Relaxed crystal structures

BaAu2SnSe4 (I222), relaxed in HSE06:
{"group": "I222", "cell": {"a": 6.834, "b": 8.388, "c": 8.444}, "sites": [["Ba", "2a", 0, 0, 0], ["Au", "4j", 0, 0.5, 0.1795], ["Sn", "2c", 0, 0, 0.5], ["Se", "8k", 0.2126, 0.1733, 0.3205]]}

SrAu2SnSe4 (I222), relaxed in HSE06:
{"group": "I222", "cell": {"a": 6.784, "b": 7.892, "c": 8.854}, "sites": [["Sr", "2a", 0, 0, 0], ["Au", "4h", 0.5, 0.3042, 0], ["Sn", "2d", 0, 0.5, 0], ["Se", "8k", 0.2112, 0.3047, 0.1638]]}

CaAg2SiSe4 (I222), relaxed in HSE06:
{"group": "I222", "cell": {"a": 7.036, "b": 7.352, "c": 7.717}, "sites": [["Ag", "4g", 0, 0.2918, 0], ["Ca", "2b", 0.5, 0, 0], ["Si", "2c", 0, 0, 0.5], ["Se", "8k", 0.1849, 0.1806, 0.3286]]}

Cu2MgGeSe4 (I-4), relaxed in HSE06:
{"group": "I-4", "cell": {"a": 5.681, "c": 11.361}, "sites": [["Cu", "2a", 0, 0, 0], ["Cu", "2c", 0, 0.5, 0.25], ["Mg", "2b", 0, 0, 0.5], ["Ge", "2d", 0, 0.5, 0.75], ["Se", "8g", 0.246, 0.2339, 0.1302]]}
